Relaxed crystal structures

SmPd6Ge4 (P-6m2), relaxed in r2SCAN:
{"group": "P-6m2", "cell": {"a": 7.301, "c": 3.924}, "sites": [["Sm", "1a", 0, 0, 0], ["Pd", "3j", 0.5352, 0.4648, 0], ["Pd", "3k", 0.1994, 0.8006, 0.5], ["Ge", "1c", "1/3", "2/3", 0], ["Ge", "3k", 0.8093, 0.1907, 0.5]]}

LaPd2Ge2 (I4/mmm), relaxed in r2SCAN:
{"group": "I4/mmm", "cell": {"a": 4.387, "c": 10.114}, "sites": [["La", "2a", 0, 0, 0], ["Pd", "4d", 0, 0.5, 0.25], ["Ge", "4e", 0, 0, 0.3758]]}

Pd2SnGe (P21/m), relaxed in r2SCAN:
{"group": "P2_1/m", "cell": {"a": 5.975, "b": 3.725, "c": 6.434, "beta": 89.61}, "sites": [["Pd", "2e", -0.0033, 0.25, 0.215], ["Pd", "2e", 0.5122, 0.25, 0.322], ["Ge", "2e", 0.1942, 0.25, 0.5782], ["Sn", "2e", 0.6959, 0.25, 0.9121]]}

Pd2GaGe (P21), relaxed in r2SCAN:
{"group": "P2_1", "cell": {"a": 4.939, "b": 4.952, "c": 4.953, "beta": 89.11}, "sites": [["Pd", "2a", 0.1408, 0.142, 0.8911], ["Pd", "2a", 0.3594, 0.8584, 0.392], ["Ga", "2a", 0.8461, 0.8437, 0.5901], ["Ge", "2a", 0.6595, 0.1599, 0.0945]]}

Pd3Sn2Ge (P21/c), relaxed in r2SCAN:
{"group": "P2_1/c", "cell": {"a": 9.973, "b": 6.048, "c": 7.446, "beta": 100.39}, "sites": [["Pd", "4e", 0.1602, -0.0006, 0.965], ["Pd", "4e", 0.4752, -0.0052, 0.2877], ["Pd", "4e", 0.8045, 0.0196, 0.6158], ["Sn", "4e", 0.2819, 0.1862, 0.7021], ["Sn", "4e", 0.9524, 0.1931, 0.3566], ["Ge", "4e", 0.6053, 0.1934, 0.0236]]}

Pd2MnGe (Fm-3m), relaxed in r2SCAN:
{"group": "Fm-3m", "cell": {"a": 6.187}, "sites": [["Mn", "4a", 0, 0, 0], ["Ge", "4b", 0.5, 0.5, 0.5], ["Pd", "8c", 0.25, 0.25, 0.25]]}

Pd2GeSb (P21/m), relaxed in r2SCAN:
{"group": "P2_1/m", "cell": {"a": 5.715, "b": 3.919, "c": 6.617, "beta": 89.73}, "sites": [["Pd", "2e", -0.0003, 0.25, 0.2404], ["Pd", "2e", 0.5097, 0.25, 0.3068], ["Ge", "2e", 0.2097, 0.25, 0.5843], ["Sb", "2e", 0.7179, 0.25, 0.9116]]}

Pd6Ge5Sb (P21/m), relaxed in r2SCAN:
{"group": "P2_1/m", "cell": {"a": 5.753, "b": 3.678, "c": 19.204, "beta": 90.22}, "sites": [["Pd", "2e", -0.0038, 0.25, 0.0848], ["Pd", "2e", 0.5022, 0.25, 0.1129], ["Pd", "2e", 0.0023, 0.25, 0.4011], ["Pd", "2e", 0.5027, 0.25, 0.4384], ["Pd", "2e", 0.0062, 0.25, 0.7219], ["Pd", "2e", 0.5093, 0.25, 0.7603], ["Ge", "2e", 0.1886, 0.25, 0.2057], ["Ge", "2e", 0.6848, 0.25, 0.3126], ["Ge", "2e", 0.1866, 0.25, 0.5269], ["Ge", "2e", 0.6886, 0.25, 0.6334], ["Ge", "2e", 0.1953, 0.25, 0.847], ["Sb", "2e", 0.7142, 0.25, 0.9719]]}

Pd3Sn2Ge (P21/c), relaxed in r2SCAN:
{"group": "P2_1/c", "cell": {"a": 11.312, "b": 6.48, "c": 6.007, "beta": 90.08}, "sites": [["Pd", "4e", 0.0659, 0.1927, 0.4966], ["Pd", "4e", 0.2253, 0.6979, 0.0082], ["Pd", "4e", 0.4174, 0.1953, 0.4917], ["Ge", "4e", 0.0789, 0.5655, 0.3109], ["Sn", "4e", 0.2421, 0.0921, 0.1958], ["Sn", "4e", 0.4064, 0.5945, 0.3044]]}

Pd3Sn2Ge (Pnma), relaxed in r2SCAN:
{"group": "Pnma", "cell": {"a": 5.974, "b": 11.301, "c": 6.533}, "sites": [["Pd", "4c", 0.0015, 0.25, 0.1903], ["Pd", "8d", 0.0093, 0.6068, 0.2049], ["Ge", "4c", 0.1896, 0.25, 0.5603], ["Sn", "8d", 0.2029, 0.5752, 0.5921]]}
